Relaxed surfaces of MnZnO2 (I-42d)

Miller indices refer to the conventional cell with roughly a = 4.6 Å, c = 9.2 Å. A slab's termination, or an adsorbate's site, needn't be the most stable one. Unless it was free, the lattice is the bulk crystal's, which may come from another functional.

A (110) slab (8 Mn, 16 O and 8 Zn atoms), relaxed in r2SCAN:
32
Lattice="5.6184 0 0 -1.7603 5.3355 0 0 0 25.8777" pbc="T T F"
O 2.889 1.982 7.229
O -0.781 4.601 7.171
Mn 2.695 0.076 7.316
Zn 4.533 2.798 7.453
O 0.071 2.012 8.805
Zn 1.925 2.653 8.79
Mn -1.726 5.326 8.776
O 1.987 4.62 8.854
O 2.841 1.962 10.427
Mn -0.876 2.668 10.504
O -0.796 4.697 10.496
Zn 1.074 5.326 10.468
Mn 1.956 2.66 12.113
O 2.015 4.693 12.075
Zn -1.737 5.329 12.104
O 0.045 1.965 12.163
O -0.836 4.632 13.715
O 2.895 2.024 13.802
Zn -0.857 2.661 13.774
Mn 1.076 5.326 13.765
O 0.084 2.028 15.382
Zn 1.953 2.657 15.41
Mn -1.758 5.335 15.374
O 1.96 4.628 15.451
O 2.866 1.95 17.024
Mn -0.847 2.656 17.102
O -0.81 4.678 17.073
Zn 1.044 5.319 17.088
Zn 5.412 0.128 18.425
Mn 1.814 2.741 18.561
O 2.008 4.647 18.649
O 0.098 1.931 18.706

A (102) slab (14 Mn, 28 O and 14 Zn atoms), relaxed in r2SCAN:
56
Lattice="4.6558 0 0 0 13.0237 0 0 0 24.1197" pbc="T T F"
O 3.604 1.618 7.174
O 3.598 4.88 7.211
O 3.583 8.153 7.242
O 3.449 11.401 7.173
Mn 4.521 9.835 7.321
Mn 4.522 12.974 7.326
Zn 4.435 3.251 7.449
Zn 4.425 6.518 7.446
Mn 2.365 1.57 8.734
Zn 2.346 8.127 8.744
O 1.159 3.202 8.822
Mn 2.333 4.85 8.793
O 1.202 6.525 8.77
O 1.233 9.742 8.792
Zn 2.341 11.363 8.777
O 1.187 12.952 8.841
O 3.554 1.558 10.423
O 3.452 8.064 10.42
Mn 0.009 9.687 10.431
O 3.513 11.362 10.39
Zn 0.013 12.959 10.443
Zn 0.022 3.175 10.459
O 3.525 4.774 10.472
Mn 0.025 6.449 10.452
O 1.188 3.184 12.039
Mn 2.357 1.518 12.066
Zn 2.361 4.771 12.063
O 1.25 6.403 12.06
Zn 2.361 8.034 12.057
O 1.188 9.621 12.081
Mn 2.357 11.287 12.055
O 1.133 12.914 12.06
O 3.525 8.031 13.648
O 3.514 1.443 13.731
Mn 0.009 3.118 13.69
O 3.452 4.741 13.7
Mn 0.025 6.357 13.668
Zn 0.022 9.63 13.662
O 3.554 11.247 13.698
Zn 0.014 12.87 13.678
Zn 2.342 1.442 15.344
O 1.233 3.063 15.328
O 1.202 6.281 15.35
Mn 2.333 7.955 15.328
O 1.159 9.603 15.299
O 1.187 12.877 15.28
Zn 2.346 4.679 15.377
Mn 2.365 11.236 15.387
Zn 4.425 6.288 16.674
Zn 4.435 9.554 16.672
Mn 4.521 2.971 16.8
Mn 4.522 12.855 16.795
O 3.45 1.404 16.947
O 3.584 4.652 16.879
O 3.598 7.925 16.909
O 3.604 11.187 16.947

A (112) slab (8 Mn, 16 O and 8 Zn atoms), relaxed in r2SCAN with the first 12 atoms held:
32
Lattice="5.6184 0 0 0 6.5842 0 0 0 24.951" pbc="T T F"
Zn 3.689 0 10.505
Zn 0.88 1.646 10.505
Mn 3.689 3.292 10.505
Mn 0.88 4.938 10.505
O 0.86 1.684 12.476
O 3.625 3.33 12.536
O 0.816 4.901 12.536
O 3.669 6.547 12.476
Mn 1.76 0 13.173
Mn 4.57 1.646 13.173
Zn 1.76 3.292 13.173
Zn 4.57 4.938 13.173
O 2 6.467 7.211
O 2.048 3.303 7.305
O 4.827 4.976 7.356
Mn 2.545 1.567 7.809
Zn 2.986 4.909 7.784
Zn 0.313 3.59 7.894
Mn 0.242 6.503 7.896
O 5.599 3.24 9.807
O 2.78 4.97 9.848
O 5.54 0.055 9.852
O 2.752 1.605 9.861
O 1.486 3.256 15.139
O 4.573 5.017 15.109
O 4.596 1.523 15.159
O 1.903 0.028 15.425
Zn 0.001 6.549 15.461
Zn 2.727 1.817 15.888
Mn 5.295 3.27 15.996
Mn 2.692 4.771 16.015
O 3.573 3.265 16.935

A (111) slab (14 Mn, 28 O and 14 Zn atoms, net moment 0.5 μB), relaxed in r2SCAN with the first 21 atoms held:
56
Lattice="6.5842 0 0 -3.2921 9.6825 0 0 0 24.7643" pbc="T T F"
O -0.038 0.498 10.307
Mn 1.646 1.581 10.658
Zn 4.938 1.581 10.658
O -1.684 7.506 11.01
O 1.684 7.48 11.081
Mn 0 8.563 11.432
Zn 3.292 8.563 11.432
O 0.038 4.805 11.784
O 3.255 4.78 11.855
Mn -1.646 5.863 12.206
Zn 1.646 5.863 12.206
O 1.684 2.079 12.629
O 4.901 2.105 12.558
Mn 0 3.162 12.98
Zn 3.292 3.162 12.98
O 3.33 9.087 13.332
O -0.038 9.061 13.403
Zn 1.646 0.462 13.754
Mn 4.938 0.462 13.754
O 1.608 6.386 14.106
O -1.608 6.361 14.177
O 3.284 1.738 7.282
O 0 1.484 7.377
Mn 4.979 2.496 7.69
Zn 1.614 2.322 7.78
O -1.626 8.807 8.233
O 1.645 8.786 8.215
Zn 3.308 0.073 8.292
Mn 3.298 9.516 8.37
O -0.009 5.998 8.848
O 3.263 6.052 8.819
Zn -1.645 6.997 9.024
Mn 1.62 6.982 9.033
O 1.592 3.254 9.491
O 4.971 3.237 9.565
Zn -0.01 4.361 9.825
Mn 3.281 4.364 9.808
O 3.326 0.564 10.319
Zn 0 7.432 14.477
Mn 3.289 7.436 14.489
O 3.335 3.675 14.929
O -0.017 3.699 14.983
Mn 1.671 4.773 15.337
Zn 4.942 4.76 15.332
O 1.612 1.005 15.737
O 4.949 0.995 15.801
Zn -0.018 2.008 15.822
Mn 3.276 2.054 16.029
O 0.057 7.923 16.464
O 3.286 7.998 16.57
Mn -1.578 8.979 16.757
Zn 1.637 8.997 16.801
O -1.668 5.265 17.227
O 1.692 5.275 17.279
Zn 3.308 6.186 17.324
Mn 0.014 6.148 17.467
